Relaxed structures: amorphous SiO2/HfO2 with an oxide layer of 75% Nb and 25% Ra

Each slab has the added oxide between SiO2 below and HfO2 above. Learned potentials melted, quenched and relaxed it. DFT then relaxed only its middle, for up to 12 steps.

A slab (Hf24Nb6O113Ra2Si24), relaxed in r2SCAN:
169
Lattice="10.5 0 0 0 10.5 0 0 0 31" pbc="T T F"
O 4.485 0.013 5.324
O 4.401 7.62 5.387
O 4.502 2.638 5.87
Si 3.951 9.093 5.923
O 2.312 8.982 5.964
O 3.802 5.15 6.066
Si 5.057 1.201 6.321
O 6.688 1.162 6.486
O 2.048 3.235 6.698
Si 3.596 3.694 6.715
Si 4.222 6.594 6.667
O 0.42 6.954 7.101
Si 1.615 8.083 7.173
O 10.227 4.294 7.324
O 8.996 0.065 7.373
O 5.656 6.439 7.41
O 4.698 9.013 7.387
O 8.428 6.353 7.599
O 2.917 7.122 7.582
Si 7.608 0.792 7.802
O 4.47 0.941 7.838
Si 0.862 3.185 7.799
Si 9.959 5.845 7.84
O 0.477 1.61 7.981
O 0.916 9.347 7.974
Si 10.395 0.1 8.235
O 4.059 3.789 8.262
Si 6.963 6.134 8.302
Si 5.059 10.08 8.534
O 6.933 4.547 8.592
O 8.03 2.126 8.674
O 6.671 10.283 8.701
O 1.39 3.783 9.225
Si 7.127 3.2 9.434
O 10.289 5.894 9.409
O 7.006 7.147 9.536
O 5.704 2.507 9.764
Si 4.289 3.3 9.829
O 10.131 10.399 9.828
O 4.33 9.649 9.882
Si 0.834 4.987 10.233
O 3.208 2.327 10.559
O 7.898 3.481 10.81
O 2.011 5.945 10.826
O 4.605 4.553 10.866
Si 7.048 7.303 11.127
Si 0.445 9.857 11.12
O 1.907 0.072 11.243
O 0.799 8.265 11.164
Si 4.503 9.109 11.399
O 10.476 4.535 11.522
O 5.862 8.271 11.536
Si 2.298 1.59 11.707
O 8.423 7.916 11.707
O 0.769 2.163 11.78
O 6.784 5.857 11.758
Si 1.93 7.266 11.789
O 3.323 8.079 11.785
O 7.074 1.332 12.247
Si 5.515 4.954 12.166
Si 7.544 2.864 12.257
O 9.865 10.058 12.348
O 4.797 10.361 12.363
Si 10.459 3.306 12.563
O 6.24 3.655 12.842
Si 8.871 8.887 12.916
O 8.948 2.965 13.058
O 2.983 1.707 13.163
O 4.657 5.787 13.264
O 1.533 6.845 13.336
Nb 6.234 0.286 13.624
O 7.51 9.444 13.655
O 0.733 3.653 13.913
O 9.65 8.191 14.115
O 2.109 9.915 14.152
Hf 0.932 8.535 14.818
Nb 3.153 0.828 14.937
Hf 1.178 5.293 14.852
Si 4.579 5.67 14.888
O 4.931 10.395 14.915
O 6.968 1.547 15.01
O 3.201 4.836 15.201
O 5.794 4.73 15.346
O 4.404 2.381 15.455
O 9.84 5.673 15.455
O 1.944 1.976 15.9
O 4.377 6.943 15.856
O 1.609 7.058 15.918
Nb 6.293 3.056 16.062
O 7.962 3.84 16.424
O 0.477 9.621 16.453
Ra 9.747 1.771 16.616
O 3.159 10.365 16.736
O 7.451 6.658 16.759
Hf 3.195 3.271 16.855
O 1.546 4.644 16.9
Nb 8.812 5.595 17.004
Nb 2.857 6.303 17.262
Ra 5.894 8.773 17.409
O 5.493 2.912 17.703
O 4.089 4.992 17.831
O 2.908 8.046 17.947
Nb 1.719 9.86 17.881
O 9.765 6.631 18.385
O 9.46 4.14 18.469
O 1.134 0.975 18.6
O 7.958 2.007 18.607
O 8.537 9.661 18.562
O 3.151 2.701 18.79
O 2.077 5.991 19.074
O 0.792 8.771 19.244
O 6.435 4.967 19.592
O 3.072 9.984 19.599
Hf 4.71 3.804 19.708
Hf 0.271 5.161 19.651
O 7.327 7.471 19.732
Hf 9.181 8.13 19.798
O 6.054 10.459 19.758
Hf 7.964 0.52 19.877
Hf 7.977 3.624 19.898
O 4.516 7.793 19.891
Hf 2.318 7.746 20.101
Hf 2.495 1.342 20.194
O 6.183 2.77 20.813
Hf 5.852 6.573 20.804
O 9.134 5.034 20.907
O 4.083 5.299 20.91
O 0.493 6.861 20.861
Hf 4.822 9.541 20.923
O 8.879 2.184 21.029
O 1.109 3.814 21.009
O 9.299 9.918 20.989
O 3.685 2.812 21.315
O 1.16 1.047 21.586
O 3.736 0.479 21.773
O 6.102 8.447 21.923
O 8.874 7.712 21.968
O 2.948 8.173 22
Hf 10.382 2.563 22.334
Hf 2.701 4.28 22.493
Hf 5.379 2.38 22.739
Hf 10.063 6.105 22.722
O 6.094 6.138 22.803
O 6.152 0.469 22.933
Hf 9.925 9.5 22.868
O 1.607 5.84 23.078
Hf 2.511 0.749 23.313
O 9.7 4.173 23.359
Hf 7.373 7.792 23.394
O 9.659 1.005 23.456
O 1.758 2.677 23.485
O 4.392 4.301 23.587
O 1.225 9.804 23.616
O 7.18 2.88 23.651
O 0.139 7.715 23.864
Hf 2.23 7.872 23.868
O 8.315 9.471 24.012
O 4.227 1.491 24.137
O 8.436 6.214 24.1
Hf 7.949 1.129 24.571
Hf 5.034 6.014 24.61
O 3.347 9.605 24.568
Hf 5.266 10.056 24.55
O 5.832 8.084 24.72
Hf 8.073 4.256 24.785
O 3.28 6.745 25.112
O 6.419 5.015 25.584
O 6.506 0.437 25.741
O 8.671 2.601 25.69

A slab (Hf24Nb6O113Ra2Si24), relaxed in r2SCAN:
169
Lattice="10.5 0 0 0 10.5 0 0 0 30" pbc="T T F"
O 0.985 2.749 5.29
O 1.237 5.369 5.417
O 4.037 5.784 5.488
O 2.299 7.861 5.642
O 2.121 0.061 5.664
O 10.129 0.573 5.665
O 9.185 4.072 5.873
Si 1.067 1.28 5.999
Si 0.334 4.105 5.987
O 6.572 4.59 5.976
Si 2.515 6.272 5.965
O 6.233 7.219 6.036
O 8.583 8.67 5.97
O 7.373 2.01 6.052
Si 5.492 5.781 6.302
Si 7.741 3.559 6.504
Si 1.964 9.177 6.539
O 6.373 9.893 6.509
Si 9.562 9.841 6.578
Si 7.108 8.425 6.668
Si 7.122 0.737 7.067
O 0.416 9.106 7.089
O 8.574 0.166 7.594
O 1.441 1.63 7.568
O 0.587 4.054 7.588
O 2.531 6.176 7.583
O 5.068 5.57 7.862
O 2.905 9.26 7.865
O 3.155 3.699 8.133
O 7.752 3.458 8.159
O 7.347 8.009 8.228
O 6.284 1.317 8.324
Si 1.657 3.068 8.305
Si 3.575 5.255 8.417
Si 6.872 2.569 9.203
Si 3.21 9.523 9.426
O 8.846 6.231 9.549
Si 7.949 7.58 9.641
O 4.798 9.678 9.788
O 2.619 0.419 9.927
O 1.413 2.733 9.868
O 3.486 5.786 9.928
O 5.633 3.131 10.08
O 8.935 8.737 10.112
O 0.048 0.532 10.273
O 8.024 2.277 10.328
O 0.924 6.226 10.273
O 2.613 8.283 10.288
Si 1.424 1.267 10.603
Si 9.917 5.87 10.719
Si 2.392 6.733 10.676
O 6.704 7.277 10.672
O 9.797 4.25 10.832
O 7.048 10.425 11.15
Si 5.482 10.214 11.165
Hf 9.041 10.279 11.273
Si 8.842 3.133 11.415
Si 4.848 2.757 11.482
O 3.432 3.557 11.528
O 4.81 1.123 11.677
O 9.562 6.596 12.096
O 1.693 1.29 12.229
Si 6.246 7.507 12.198
O 5.247 8.901 12.209
O 9.55 1.901 12.308
O 2.725 6.556 12.259
O 5.406 3.523 12.806
O 8.107 3.68 12.784
O 5.139 6.494 12.825
O 9.559 9.194 12.784
Nb 3.779 4.816 13.022
O 7.472 7.706 13.187
Si 9.135 7.678 13.267
O 2.133 9.266 13.259
O 1.965 4.337 13.563
Hf 3.647 8.068 13.558
Si 8.998 2.64 13.713
Nb 1.738 0.474 13.973
O 0.093 0.818 14.576
O 8.191 1.616 14.633
O 10.04 3.478 14.621
O 9.681 7.271 14.672
O 4.489 9.656 14.728
O 2.607 2 14.842
O 4.225 4.574 14.782
O 3.258 6.949 15.041
Nb 1.407 3.514 15.156
Ra 5.76 2.536 15.462
O 2.038 9.965 15.92
Nb 9.357 1.251 16.296
O 1.851 4.838 16.279
Nb 3.796 9.832 16.432
O 6.045 5.89 16.527
Hf 3.949 5.706 16.58
O 9.238 10.062 16.721
O 0.477 2.264 16.883
Ra 0.173 7.671 16.852
O 8.018 2.286 17.131
O 4.381 0.914 17.173
O 4.101 8.1 17.186
O 4.152 3.766 17.36
Si 6.964 5.814 17.86
O 8.517 6.185 18.232
O 6.745 4.314 18.496
O 3.119 6.141 18.504
O 2.329 1.119 18.808
Hf 3.988 2.497 18.819
O 9.415 1.127 18.922
Hf 0.649 2.364 18.937
O 6.004 6.596 18.966
O 5.967 1.855 19.149
Hf 7.868 2.706 19.178
Hf 4.353 7.832 19.18
O 5.395 9.473 19.203
O 9.73 3.78 19.254
O 2.103 3.632 19.37
O 2.772 8.747 19.853
O 0.33 9.416 20.226
O 4.392 4.01 20.278
Hf 2.602 5.319 20.279
Hf 9.226 5.496 20.298
O 7.826 9.478 20.339
Hf 6.036 0.286 20.412
Hf 6.033 5.182 20.482
Nb 9.344 10.433 20.474
Hf 2.236 10.48 20.455
O 0.68 6.074 20.652
O 4.1 1.045 20.845
O 7.712 4.064 20.76
O 0.645 1.417 20.879
O 7.792 1.433 20.908
O 4.242 6.568 20.905
O 7.69 6.583 20.964
O 2.43 0.131 22.539
O 5.939 0.134 22.537
O 9.44 0.134 22.533
O 2.428 5.383 22.541
O 5.937 5.388 22.537
O 9.434 5.387 22.543
O 2.433 2.655 22.739
O 5.935 2.659 22.729
O 9.434 2.661 22.731
O 2.442 7.908 22.736
O 5.942 7.911 22.727
O 9.445 7.909 22.736
Hf 0.681 1.541 23.022
Hf 4.185 1.543 23.024
Hf 7.687 1.543 23.018
Hf 0.691 6.792 23.029
Hf 4.191 6.794 23.023
Hf 7.691 6.794 23.023
Hf 2.433 4.126 24.124
Hf 5.936 4.128 24.118
Hf 9.434 4.127 24.124
Hf 2.443 9.377 24.125
Hf 5.944 9.376 24.119
Hf 9.444 9.38 24.12
O 0.686 0.166 24.494
O 4.188 0.168 24.492
O 7.696 0.168 24.488
O 4.187 2.979 24.549
O 7.683 2.977 24.547
O 0.685 5.416 24.501
O 4.184 5.418 24.49
O 7.682 5.42 24.496
O 7.691 8.227 24.549
O 0.679 2.975 24.551
O 0.696 8.224 24.556
O 4.198 8.227 24.551

A slab (Hf24Nb6O113Ra2Si24), relaxed in r2SCAN:
169
Lattice="10.5 0 0 0 10.5 0 0 0 30" pbc="T T F"
O 5.09 1.649 5.37
O 2.459 2.173 5.386
O 3.092 10.142 5.353
O 7.808 2.2 5.635
O 2.63 7.328 5.66
Si 3.602 1.123 5.856
O 6.095 4.151 5.897
O 10.441 2.784 5.95
O 2.141 4.635 6.044
O 9.418 0.23 6.114
Si 6.279 2.517 6.087
O 0.182 6.115 6.106
Si 3.26 8.761 6.203
Si 1.507 3.139 6.283
Si 9.194 1.832 6.412
Si 1.749 6.162 6.436
O 4.846 8.746 6.427
O 8.343 5.433 6.543
O 9.32 8.074 6.67
O 6.265 6.781 6.843
Si 6.777 5.261 6.887
Si 9.443 6.507 7.042
O 7.219 9.412 6.965
Si 8.832 9.543 7.066
Si 6.088 8.315 7.333
O 3.617 1.126 7.487
O 6.202 2.205 7.686
O 2.619 8.9 7.681
O 1.699 2.822 7.878
O 8.988 1.961 8.037
O 1.749 6.509 8.043
O 6.53 4.688 8.387
Si 3.077 2.262 8.514
O 4.138 3.494 8.614
O 9.324 9.931 8.565
O 9.465 6.393 8.673
Si 5.746 3.326 8.764
Si 2.61 7.685 8.755
O 5.972 8.357 8.966
O 3.969 6.852 9.069
Si 9.089 0.887 9.252
O 2.591 1.718 9.91
O 7.683 0.606 10.033
Si 5.239 7.294 9.952
Si 9.823 6.405 10.232
O 2.068 8.244 10.169
O 10.141 1.424 10.373
O 5.952 3.013 10.368
O 6.314 6.198 10.363
O 0.837 6.006 10.731
O 9.976 7.944 10.829
O 3.992 10.357 10.864
O 8.729 5.571 11.055
Si 2.73 0.838 11.216
Si 1.037 7.588 11.243
O 4.724 7.782 11.429
O 1.381 0.036 11.605
Si 7.841 0.632 11.646
Si 7.277 5.945 11.624
Si 10.498 0.858 11.907
Si 6.511 3.112 11.898
O 7.857 2.226 11.961
Nb 4.955 9.508 12.2
O 9.185 10.415 12.175
O 6.63 10.336 12.342
O 3.144 1.778 12.425
O 6.718 4.642 12.37
O 7.255 7.215 12.633
O 1.421 7.767 12.78
O 0.152 1.776 13.198
O 5.677 2.539 13.183
O 4.048 9.845 13.639
O 9.697 8.29 14.227
Nb 3.644 1.733 14.272
Si 0.783 7.84 14.337
Nb 7.914 7.715 14.388
O 3.368 3.434 14.635
Ra 3.985 6.063 14.617
O 7.932 2.022 14.727
Si 6.42 2.517 14.76
O 0.944 6.421 15.014
Hf 9.909 2.097 15.091
O 6.62 8.757 15.137
O 1.609 8.989 15.074
O 7.882 6.154 15.234
O 5.324 1.4 15.286
O 2.498 0.951 15.484
O 0.173 3.765 15.515
O 6.18 3.923 15.484
O 10.175 0.704 16.457
O 3.96 8.962 16.637
Nb 2.316 9.815 16.712
Hf 0.885 5.211 16.807
O 2.804 5.75 16.828
O 5.427 6.074 16.877
Nb 7.153 5.162 16.97
O 8.443 3.77 17.17
Hf 6.005 9.425 17.156
Ra 3.917 2.863 17.405
O 7.947 9.247 17.605
O 0.996 9.062 17.797
O 8.019 6.464 17.915
O 1.34 3.715 18.002
O 2.782 0.579 18.145
O 5.759 0.581 18.087
Hf 9.613 10.341 18.196
Hf 4.019 6.397 18.356
O 0.547 6.238 18.515
O 6.419 4.26 18.643
O 5.732 8.105 18.665
O 8.318 1.18 18.955
Hf 8.277 3.137 19.113
O 3.529 4.652 19.23
O 3.095 7.945 19.206
O 0.527 0.865 19.303
Hf 7.832 7.808 19.463
O 9.655 8.667 19.604
Hf 1.076 7.846 19.784
O 9.781 3.93 19.925
Hf 1.178 4.417 19.882
Nb 2.204 0.843 19.983
O 4.54 2.371 20.008
Hf 5.939 0.913 20.102
O 4.878 6.31 20.296
Hf 5.262 4.267 20.355
O 4.241 10.259 20.356
Hf 4.832 8.353 20.551
O 6.805 9.454 20.574
O 1.982 2.659 20.659
O 6.969 2.758 20.676
O 1.735 6.204 20.743
O 7.481 6.378 20.69
O 1.792 9.626 20.713
O 0.629 0.959 22.323
O 5.879 0.954 22.335
O 5.874 4.449 22.337
O 0.625 4.454 22.324
O 5.876 7.945 22.337
O 0.627 7.956 22.325
O 3.159 0.953 22.519
O 8.407 0.952 22.529
O 8.401 4.449 22.537
O 3.154 4.458 22.521
O 3.156 7.956 22.521
O 8.405 7.951 22.532
Hf 2.041 2.705 22.802
Hf 7.29 2.699 22.824
Hf 2.04 6.206 22.805
Hf 7.29 6.2 22.823
Hf 2.041 9.706 22.805
Hf 7.293 9.701 22.819
Hf 4.625 0.952 23.916
Hf 9.882 0.952 23.914
Hf 9.882 4.45 23.916
Hf 4.623 4.453 23.917
Hf 4.623 7.952 23.917
Hf 9.88 7.952 23.915
O 0.677 2.705 24.281
O 3.478 2.704 24.332
O 5.92 2.699 24.296
O 8.735 2.699 24.349
O 0.676 6.203 24.282
O 3.478 6.206 24.337
O 5.921 6.197 24.296
O 8.736 6.203 24.345
O 0.675 9.707 24.28
O 3.477 9.704 24.34
O 5.92 9.701 24.286
O 8.734 9.703 24.345

A slab (Hf24Nb6O113Ra2Si24), relaxed in r2SCAN:
169
Lattice="10.5 0 0 0 10.5 0 0 0 30" pbc="T T F"
O 4.387 8.602 5.277
O 2.157 7.042 5.417
O 7.006 9.18 5.442
O 1.742 9.541 5.495
O 4.971 0.527 5.688
O 9.665 8.575 5.705
Si 2.89 8.423 5.853
Si 5.517 9.542 5.994
O 5.868 2.868 6.132
O 10.315 5.756 6.097
O 10.125 0.453 6.225
O 2.182 4.626 6.157
O 7.888 6.806 6.201
O 8.047 4.34 6.302
Si 8.16 8.385 6.276
Si 0.329 9.527 6.315
O 3.144 2.26 6.44
Si 1.388 6 6.395
Si 4.702 1.822 6.599
O 0.4 2.81 6.616
Si 8.85 5.644 6.766
Si 1.938 3.24 6.92
Si 7.188 3.207 7.024
Si 9.874 1.693 7.197
O 8.286 2.009 7.179
O 3.113 8.473 7.47
O 5.635 9.435 7.607
O 1.496 6.551 7.926
O 8.072 8.752 7.87
O 0.643 9.047 7.853
O 4.987 1.571 8.191
O 8.966 5.626 8.389
Si 1.843 8.073 8.394
O 1.97 3.516 8.505
O 6.578 3.609 8.493
O 10.328 1.296 8.681
Si 6.776 9.222 8.734
Si 5.53 2.615 9.33
O 7.352 10.465 9.594
O 6.236 8.056 9.71
Si 2.548 3.023 9.947
O 4.158 3.247 9.92
Si 9.394 6.154 9.853
O 2.115 8.333 9.918
Si 0.363 1.089 10.166
O 1.944 1.505 10.191
O 10.02 7.636 10.189
O 0.021 5.087 10.252
O 6.213 1.917 10.646
O 0.009 10.102 10.687
O 8.122 6.14 10.832
Si 6.838 0.47 11.05
O 10.012 2.053 11.19
O 2.03 3.859 11.229
O 4.142 7.643 11.236
Si 5.628 8.217 11.194
Si 2.564 7.758 11.348
Si 9.793 8.791 11.322
Si 0.982 5.029 11.546
O 5.716 9.851 11.5
O 1.771 6.42 11.678
O 8.218 8.832 11.697
O 7.986 0.717 12.27
Si 7.598 6.302 12.347
O 6.252 7.18 12.285
O 2.264 8.875 12.456
Si 9.443 1.494 12.598
O 7.639 4.727 12.775
O 10.434 4.785 12.773
O 10.292 8.725 12.916
O 0.138 0.699 13.362
Si 9.053 4.27 13.42
O 9.023 2.68 13.593
O 8.359 7.002 13.643
Hf 8.059 9.1 13.764
Nb 1.374 9.763 13.871
O 2.964 0.284 13.98
O 6.122 9.52 14.021
O 2.551 5.522 14.083
O 8.977 4.813 14.942
Nb 4.441 9.724 14.861
O 8.597 0.144 15.143
O 2.649 8.676 15.154
O 0.423 9.372 15.632
Nb 2.283 5.102 15.731
O 8.392 8.212 15.73
O 1.003 3.862 15.784
Nb 9.153 6.478 15.804
O 0.501 6.637 16.049
O 4.726 0.54 16.058
O 5 8.388 16.091
O 3.865 4.102 16.235
Nb 9.187 9.881 16.728
O 6.467 2.538 16.85
Ra 9.268 2.946 16.757
Nb 1.682 8.245 16.847
O 2.891 6.775 17.052
O 8.479 5.907 17.378
O 10.155 0.603 17.611
Hf 5.901 0.817 17.636
Hf 5.146 3.874 17.611
O 5.712 5.841 17.725
O 7.576 10.079 17.773
Hf 4.828 7.647 17.863
O 2.566 9.229 18.096
O 10.497 8.331 18.18
O 4.659 2.094 18.637
O 5.037 9.728 18.73
O 0.087 3.432 18.924
O 6.743 7.84 18.89
O 7.016 3.932 19.018
O 3.66 4.403 19.228
Hf 7.24 5.944 19.257
O 3.689 7.471 19.582
O 7.086 0.961 19.791
O 2.722 0.806 20.101
O 9.163 6.109 20.081
Hf 0.025 7.716 20.084
Hf 6.945 9.433 20.077
Ra 0.057 0.925 20.222
Hf 3.473 2.595 20.23
Hf 3.452 9.46 20.167
O 1.349 6.157 20.292
Hf 0.069 4.553 20.408
Hf 7.059 2.741 20.538
O 5.641 5.885 20.544
Hf 3.692 5.811 20.616
O 8.822 8.844 20.781
O 1.601 8.808 20.902
O 1.796 3.439 21.047
O 5.192 3.081 21.115
O 8.89 3.286 21.063
O 5.278 9.021 21.088
O 0.029 4.844 22.656
O 3.53 4.845 22.657
O 7.031 4.841 22.657
O 0.037 10.095 22.652
O 3.536 10.09 22.652
O 7.031 10.094 22.655
O 0.03 2.319 22.85
O 3.533 2.317 22.843
O 7.028 2.316 22.847
O 7.035 7.563 22.845
O 0.027 7.568 22.851
O 3.53 7.565 22.853
Hf 1.781 3.434 23.136
Hf 5.279 3.436 23.138
Hf 8.779 3.434 23.138
Hf 1.78 8.681 23.135
Hf 5.283 8.682 23.137
Hf 8.78 8.684 23.136
Hf 0.032 0.846 24.236
Hf 3.533 0.846 24.234
Hf 7.029 0.848 24.238
Hf 0.025 6.096 24.241
Hf 3.527 6.096 24.243
Hf 7.031 6.098 24.24
O 1.778 4.8 24.612
O 5.277 4.804 24.613
O 8.778 4.804 24.611
O 1.785 10.05 24.607
O 5.284 10.053 24.609
O 8.784 10.057 24.604
O 1.784 1.992 24.659
O 5.278 1.997 24.666
O 8.778 1.997 24.665
O 1.774 7.242 24.665
O 5.283 7.245 24.664
O 8.776 7.248 24.671

A slab (Hf24Nb6O113Ra2Si24), relaxed in r2SCAN:
169
Lattice="10.5 0 0 0 10.5 0 0 0 30" pbc="T T F"
O 2.104 0.169 5.423
O 1.002 2.716 5.36
O 2.278 7.878 5.382
O 9.487 4.816 5.478
O 1.642 5.239 5.489
O 3.65 2.209 5.626
O 10.461 9.365 5.685
Si 0.465 4.179 5.903
Si 2.14 1.703 5.975
Si 1.547 9.244 5.964
O 7.857 9.764 6.031
O 6.905 5.936 6.126
O 4.192 6.049 6.068
Si 2.596 6.413 6.087
O 9.032 7.354 6.068
O 5.622 3.816 6.224
Si 8.516 5.862 6.339
O 6.033 1.217 6.397
Si 9.152 8.893 6.497
Si 4.952 2.414 6.573
Si 5.515 5.344 6.74
Si 6.982 0.121 7.099
O 0.287 3.91 7.493
O 2.01 1.713 7.611
O 2.138 6.531 7.642
O 1.738 9.137 7.568
O 8.753 5.523 7.903
O 6.092 9.52 7.929
O 8.085 0.843 8.083
O 4.447 2.524 8.124
O 9.304 9.105 8.132
O 5.449 5.414 8.376
O 3.814 0.083 8.491
Si 2.284 7.912 8.464
Si 9.769 4.477 8.593
Si 3.244 1.565 8.653
O 3.886 8.082 8.713
Si 4.805 9.402 8.9
Si 8.948 10.361 9.082
O 8.769 3.381 9.261
O 1.312 7.817 9.725
O 0.162 5.068 9.795
O 10.289 0.28 9.924
Si 5.313 5.229 9.967
O 2.904 1.928 10.173
O 7.892 10.119 10.288
O 6.405 4.118 10.385
O 3.774 4.964 10.541
O 5.205 9.429 10.47
Si 7.915 3.617 10.626
O 5.428 6.56 10.974
O 7.85 2.183 11.335
Si 1.275 7.664 11.323
Si 10.326 5.042 11.385
Si 0.128 0.024 11.524
O 8.726 4.72 11.517
Si 7.863 0.597 11.585
Si 2.781 1.537 11.739
Si 3.964 6.188 11.666
O 2.818 7.333 11.705
O 0.263 6.528 11.884
O 0.695 9.056 11.876
O 1.257 1.051 11.98
Si 5.135 9.922 12.005
O 3.811 0.347 12.114
O 0.625 3.907 12.189
O 6.499 0.267 12.337
O 9.254 0.278 12.387
O 3.007 2.72 12.798
O 4.001 5.627 13.162
O 5.144 8.874 13.244
Nb 1.574 3.569 13.858
O 0.658 5.186 14.487
Si 4.109 5.344 14.75
O 5.915 0.76 14.947
O 0.885 2.284 14.86
O 1.448 8.076 14.982
Nb 5.85 9.502 14.99
O 3.08 4.106 15.052
O 5.634 4.907 15.052
O 7.612 8.905 15.134
Nb 0.369 6.712 15.485
O 3.683 6.614 15.649
O 4.071 9.332 15.832
O 8.373 4.111 15.9
O 9.093 7.063 15.85
Ra 8.492 1.366 16.049
Ra 3.456 1.553 16.226
Nb 6.826 4.64 16.533
Nb 2.871 8.131 16.619
O 6.035 2.98 17.014
O 1.241 6.574 17.126
O 6.611 6.551 17.098
Nb 8.041 8.229 17.061
O 6.379 9.53 17.088
O 1.788 9.599 17.171
O 9.301 9.55 17.383
O 3.821 7.806 18.276
O 9.153 7.259 18.496
O 4.629 1.183 18.687
O 1.899 1.323 18.735
O 9.883 1.338 18.679
O 7.128 4.628 18.721
O 7.182 1.194 18.817
O 9.832 4.495 18.794
O 4.649 4.663 18.771
Hf 0.599 10.086 18.771
O 1.847 4.54 18.891
O 6.908 8.195 19.012
Hf 5.933 10.073 19.038
Hf 5.809 2.899 19.099
Hf 0.495 6.214 19.108
Hf 5.8 6.348 19.075
O 1.201 8.142 19.237
Hf 0.564 2.921 19.306
O 4.303 9.73 20.244
O 9.557 9.754 20.194
Hf 3.225 1.113 20.294
Hf 8.528 1.091 20.321
Hf 8.474 4.602 20.334
Hf 3.259 4.671 20.324
Hf 8.496 8.001 20.338
Hf 2.971 8.128 20.274
O 4.339 2.876 20.541
O 4.328 6.531 20.477
O 7.088 2.92 20.743
O 9.622 2.853 20.724
O 7.061 6.288 20.727
O 9.65 6.314 20.716
O 1.812 10.044 20.692
O 1.855 2.845 20.846
O 1.844 6.286 20.771
O 7.073 9.993 20.782
O 2.98 1.132 22.445
O 8.227 1.128 22.433
O 8.23 4.635 22.435
O 2.98 8.124 22.445
O 8.228 8.126 22.439
O 2.983 4.629 22.451
O 0.455 1.13 22.634
O 5.7 1.12 22.633
O 0.457 4.627 22.639
O 5.705 4.623 22.642
O 0.455 8.128 22.633
O 5.704 8.121 22.639
Hf 1.573 2.878 22.933
Hf 6.816 2.872 22.917
Hf 1.574 6.378 22.93
Hf 6.822 6.373 22.927
Hf 1.571 9.877 22.924
Hf 6.818 9.873 22.922
Hf 4.236 1.119 24.03
Hf 9.483 1.127 24.018
Hf 4.239 4.62 24.035
Hf 9.483 4.627 24.022
Hf 4.236 8.119 24.03
Hf 9.486 8.127 24.021
O 2.944 2.872 24.408
O 8.191 2.879 24.384
O 0.133 6.379 24.448
O 2.944 6.379 24.407
O 8.193 6.378 24.401
O 0.133 9.877 24.447
O 2.944 9.877 24.396
O 8.192 9.883 24.391
O 0.131 2.876 24.454
O 5.387 2.867 24.452
O 5.387 6.369 24.457
O 5.387 9.869 24.455
